Relaxed crystal structures

LiBiS2 (Fd-3m), relaxed in HSEsol:
{"group": "Fd-3m", "origin": 2, "cell": {"a": 11.003}, "sites": [["Li", "16c", 0, 0, 0], ["Bi", "16d", 0.5, 0.5, 0.5], ["S", "32e", 0.2464, 0.2464, 0.2464]]}

LiBiS2 (Cmcm), relaxed in HSEsol:
{"group": "Cmcm", "cell": {"a": 3.978, "b": 16.249, "c": 5.54}, "sites": [["Li", "4c", 0, 0.0819, 0.25], ["Bi", "4c", 0, 0.3218, 0.25], ["S", "4c", 0, 0.6816, 0.25], ["S", "4c", 0, 0.9278, 0.25]]}
